Relaxed structures: P-3m1 HfS2(0001) on F-43m ZnS(110)

10 cells of HfS2(0001) on 6 of ZnS(110), with [1-100] along [1-1-2]; the film is strained by +4.6% and +2.5% in the plane and −2.2% along its normal. The learned potential PET-MAD placed the film on the substrate, for up to three pairs of terminations. DFT then relaxed up to 6 Å on each side of the interface, with the rest of the substrate held and the rest of the film rigid, and the same atoms of each slab alone.

The interface (40 Hf, 140 S and 60 Zn atoms), relaxed in r2SCAN+rVV10:
240
Lattice="3.7975 5.3705 0 -15.19 10.7409 0 0 0 53.76" pbc="T T F"
S -3.799 4.121 6.654
S -0.002 4.121 6.654
S -11.394 9.491 6.654
S -7.597 9.491 6.654
S -3.799 9.491 6.654
S -11.394 14.861 6.654
Zn -1.902 3.068 7.219
Zn 1.896 3.067 7.219
Zn -9.497 8.438 7.219
Zn -5.699 8.438 7.219
Zn -1.902 8.438 7.219
Zn -9.497 13.809 7.219
Zn -3.796 5.366 8.595
Zn 0.002 5.366 8.595
Zn -11.391 10.737 8.595
Zn -7.593 10.737 8.595
Zn -3.796 10.737 8.595
Zn -11.391 16.107 8.595
S -1.898 1.343 8.696
S -9.493 6.714 8.696
S -5.695 6.714 8.696
S -1.898 6.714 8.696
S -13.29 12.084 8.696
S -9.493 12.084 8.696
Zn -1.898 2.696 10.602
Zn 1.9 2.696 10.602
S -3.796 4.047 10.553
S 0.001 4.047 10.553
Zn -9.493 8.066 10.602
Zn -5.695 8.066 10.602
Zn -1.898 8.066 10.602
S -11.391 9.418 10.553
S -7.594 9.418 10.553
S -3.796 9.418 10.553
Zn -9.493 13.437 10.602
S -11.391 14.788 10.553
Zn 0 0 12.473
S -1.899 1.343 12.473
Zn -7.595 5.37 12.473
Zn -3.798 5.371 12.473
Zn 0 5.37 12.473
S -9.494 6.713 12.473
S -5.696 6.713 12.473
S -1.899 6.713 12.473
Zn -11.393 10.741 12.473
Zn -7.595 10.741 12.473
S -13.291 12.084 12.473
S -9.494 12.084 12.473
Zn -1.899 2.685 14.372
Zn 1.899 2.685 14.372
S -3.798 4.028 14.372
S 0 4.028 14.372
Zn -9.494 8.056 14.372
Zn -5.696 8.056 14.372
Zn -1.899 8.056 14.372
S -11.393 9.398 14.372
S -7.595 9.398 14.372
S -3.798 9.398 14.372
Zn -9.494 13.426 14.372
S -11.393 14.769 14.372
Zn 0 0 16.27
S -1.899 1.343 16.27
Zn -7.595 5.37 16.27
Zn -3.798 5.371 16.27
Zn 0 5.37 16.27
S -9.494 6.713 16.27
S -5.696 6.713 16.27
S -1.899 6.713 16.27
Zn -11.393 10.741 16.27
Zn -7.595 10.741 16.27
S -13.291 12.084 16.27
S -9.494 12.084 16.27
Zn -1.899 2.685 18.169
Zn 1.899 2.685 18.169
S -3.798 4.028 18.169
S 0 4.028 18.169
Zn -9.494 8.056 18.169
Zn -5.696 8.056 18.169
Zn -1.899 8.056 18.169
S -11.393 9.398 18.169
S -7.595 9.398 18.169
S -3.798 9.398 18.169
Zn -9.494 13.426 18.169
S -11.393 14.769 18.169
Zn 0.004 0.011 20.047
Zn -7.6 5.38 20.044
Zn -3.797 5.383 20.044
Zn 0.002 5.379 20.045
Zn -7.597 10.746 20.05
Zn -11.394 10.756 20.043
S -1.897 1.356 20.078
S -9.499 6.728 20.079
S -5.699 6.727 20.084
S -1.897 6.73 20.079
S -13.291 12.107 20.088
S -9.492 12.1 20.083
S -3.79 4.028 21.95
S 0.001 4.022 21.949
S -3.809 9.388 21.946
Zn -1.894 2.672 22.03
Zn -9.508 8.048 22.027
Zn -5.706 8.037 22.045
Zn -1.896 8.06 22.022
S -11.397 9.405 21.95
S -7.602 9.387 21.953
Zn -13.283 13.424 22.047
Zn -9.489 13.417 22.038
S -11.383 14.768 21.953
Zn -7.616 5.718 23.449
Zn -0.003 5.724 23.45
Zn 0.026 0.345 23.473
Zn -3.797 5.73 23.456
Zn -11.39 11.1 23.462
Zn -7.608 11.073 23.475
S -1.888 1.414 23.961
S -9.513 6.805 23.966
S -5.712 6.782 23.983
S -1.897 6.822 23.964
S -13.279 12.19 23.997
S -9.49 12.179 23.983
S -11.476 8.644 27.006
S -8.031 10.235 27.017
S -11.132 12.398 27.047
S 1.011 3.817 27.087
S -5.391 4.33 27.138
S -8.401 6.465 27.103
S -4.995 8.095 27.131
S -14.558 10.783 27.054
S -2.408 2.198 27.17
S -1.999 5.931 27.187
Hf -9.32 8.462 28.407
Hf -12.371 10.602 28.412
Hf -8.949 12.224 28.378
Hf -12.004 14.356 28.438
Hf -0.229 2.01 28.474
Hf 0.159 5.771 28.541
Hf -6.275 6.318 28.508
Hf -2.869 7.927 28.532
Hf -5.893 10.075 28.47
Hf -3.253 4.158 28.562
S -7.193 8.316 29.837
S -10.202 10.441 29.774
S -6.812 12.071 29.791
S -13.245 12.562 29.821
S -9.82 14.181 29.786
S -1.076 3.963 29.908
S 2.344 5.573 29.865
S -4.146 6.149 29.916
S -0.726 7.744 29.927
S -3.759 9.916 29.886
S -2.354 2.213 32.875
S 1.063 3.824 32.875
S -5.392 4.361 32.875
S -1.975 5.973 32.875
S -8.43 6.51 32.875
S -5.013 8.121 32.875
S -11.468 8.658 32.875
S -8.051 10.269 32.875
S -14.506 10.806 32.875
S -11.089 12.417 32.875
Hf -0.198 2.042 34.25
Hf -3.236 4.191 34.25
Hf 0.181 5.802 34.25
Hf -6.274 6.339 34.25
Hf -2.857 7.95 34.25
Hf -9.312 8.487 34.25
Hf -5.895 10.098 34.25
Hf -12.35 10.635 34.25
Hf -8.933 12.246 34.25
Hf -11.971 14.395 34.25
S -1.082 4.018 35.625
S 2.336 5.629 35.625
S -4.12 6.166 35.625
S -0.702 7.778 35.625
S -7.158 8.315 35.625
S -3.74 9.926 35.625
S -10.196 10.463 35.625
S -6.778 12.074 35.625
S -13.234 12.611 35.625
S -9.816 14.222 35.625
S -2.354 2.213 38.627
S 1.063 3.824 38.627
S -5.392 4.361 38.627
S -1.975 5.973 38.627
S -8.43 6.51 38.627
S -5.013 8.121 38.627
S -11.468 8.658 38.627
S -8.051 10.269 38.627
S -14.506 10.806 38.627
S -11.089 12.417 38.627
Hf -0.198 2.042 40.003
Hf -3.236 4.191 40.003
Hf 0.181 5.802 40.003
Hf -6.274 6.339 40.003
Hf -2.857 7.95 40.003
Hf -9.312 8.487 40.003
Hf -5.895 10.098 40.003
Hf -12.35 10.635 40.003
Hf -8.933 12.246 40.003
Hf -11.971 14.395 40.003
S -1.082 4.018 41.378
S 2.336 5.629 41.378
S -4.12 6.166 41.378
S -0.702 7.778 41.378
S -7.158 8.315 41.378
S -3.74 9.926 41.378
S -10.196 10.463 41.378
S -6.778 12.074 41.378
S -13.234 12.611 41.378
S -9.816 14.222 41.378
S -2.337 2.24 44.389
S 1.081 3.851 44.389
S -5.375 4.388 44.389
S -1.957 5.999 44.389
S -8.413 6.536 44.389
S -4.995 8.147 44.389
S -11.451 8.684 44.389
S -8.033 10.295 44.389
S -14.489 10.832 44.389
S -11.071 12.444 44.389
Hf -0.183 2.063 45.761
Hf -3.221 4.211 45.761
Hf 0.197 5.822 45.761
Hf -6.259 6.359 45.761
Hf -2.841 7.971 45.761
Hf -9.297 8.508 45.761
Hf -5.879 10.119 45.761
Hf -12.335 10.656 45.761
Hf -8.917 12.267 45.761
Hf -11.955 14.415 45.761
S -1.062 4.045 47.133
S 2.356 5.656 47.133
S -4.1 6.193 47.133
S -0.682 7.804 47.133
S -7.138 8.341 47.133
S -3.72 9.953 47.133
S -10.176 10.49 47.133
S -6.758 12.101 47.133
S -13.214 12.638 47.133
S -9.796 14.249 47.133

The strained slab of P-3m1 HfS2(0001) alone (40 Hf and 80 S atoms), relaxed in r2SCAN+rVV10:
120
Lattice="3.7975 5.3705 0 -15.19 10.7409 0 0 0 33.6" pbc="T T F"
S -2.384 2.18 6.798
S 1.034 3.79 6.798
S -5.421 4.327 6.798
S -2.004 5.938 6.798
S -8.459 6.475 6.798
S -5.041 8.086 6.798
S -11.497 8.624 6.799
S -8.08 10.236 6.799
S -14.534 10.771 6.798
S -11.116 12.383 6.799
Hf -0.224 2.002 8.172
Hf -3.261 4.152 8.174
Hf 0.154 5.765 8.172
Hf -6.3 6.298 8.172
Hf -2.885 7.912 8.171
Hf -9.337 8.448 8.171
Hf -5.923 10.061 8.173
Hf -12.373 10.598 8.173
Hf -8.96 12.21 8.175
Hf -11.998 14.359 8.171
S -1.108 3.985 9.546
S 2.31 5.595 9.545
S -4.146 6.132 9.545
S -0.729 7.743 9.545
S -7.184 8.279 9.545
S -3.766 9.891 9.545
S -10.22 10.429 9.546
S -6.803 12.039 9.546
S -13.26 12.577 9.545
S -9.842 14.189 9.546
S -2.366 2.214 12.544
S 1.052 3.825 12.544
S -5.404 4.362 12.544
S -1.986 5.973 12.544
S -8.442 6.51 12.544
S -5.024 8.121 12.544
S -11.48 8.658 12.544
S -8.062 10.269 12.544
S -14.518 10.806 12.544
S -11.1 12.418 12.544
Hf -0.21 2.043 13.919
Hf -3.248 4.191 13.919
Hf 0.17 5.802 13.919
Hf -6.286 6.339 13.919
Hf -2.868 7.95 13.919
Hf -9.324 8.488 13.919
Hf -5.906 10.099 13.919
Hf -12.362 10.636 13.919
Hf -8.944 12.247 13.919
Hf -11.982 14.395 13.919
S -1.093 4.019 15.294
S 2.325 5.63 15.294
S -4.131 6.167 15.294
S -0.713 7.778 15.294
S -7.169 8.315 15.294
S -3.751 9.926 15.294
S -10.207 10.463 15.294
S -6.789 12.074 15.294
S -13.245 12.611 15.294
S -9.827 14.223 15.294
S -2.366 2.214 18.297
S 1.052 3.825 18.297
S -5.404 4.362 18.297
S -1.986 5.973 18.297
S -8.442 6.51 18.297
S -5.024 8.121 18.297
S -11.48 8.658 18.297
S -8.062 10.269 18.297
S -14.518 10.806 18.297
S -11.1 12.418 18.297
Hf -0.21 2.043 19.672
Hf -3.248 4.191 19.672
Hf 0.17 5.802 19.672
Hf -6.286 6.339 19.672
Hf -2.868 7.95 19.672
Hf -9.324 8.488 19.672
Hf -5.906 10.099 19.672
Hf -12.362 10.636 19.672
Hf -8.944 12.247 19.672
Hf -11.982 14.395 19.672
S -1.093 4.019 21.047
S 2.325 5.63 21.047
S -4.131 6.167 21.047
S -0.713 7.778 21.047
S -7.169 8.315 21.047
S -3.751 9.926 21.047
S -10.207 10.463 21.047
S -6.789 12.074 21.047
S -13.245 12.611 21.047
S -9.827 14.223 21.047
S -2.348 2.24 24.058
S 1.069 3.851 24.058
S -5.386 4.388 24.058
S -1.969 6 24.058
S -8.424 6.537 24.058
S -5.007 8.148 24.058
S -11.462 8.685 24.058
S -8.045 10.296 24.058
S -14.5 10.833 24.058
S -11.083 12.444 24.058
Hf -0.194 2.063 25.431
Hf -3.232 4.212 25.431
Hf 0.185 5.823 25.431
Hf -6.27 6.36 25.431
Hf -2.853 7.971 25.431
Hf -9.308 8.508 25.431
Hf -5.891 10.119 25.431
Hf -12.346 10.656 25.431
Hf -8.929 12.267 25.431
Hf -11.967 14.416 25.431
S -1.073 4.045 26.802
S 2.345 5.657 26.802
S -4.111 6.194 26.802
S -0.694 7.805 26.802
S -7.149 8.342 26.802
S -3.732 9.953 26.802
S -10.187 10.49 26.802
S -6.77 12.101 26.802
S -13.225 12.638 26.802
S -9.808 14.249 26.802
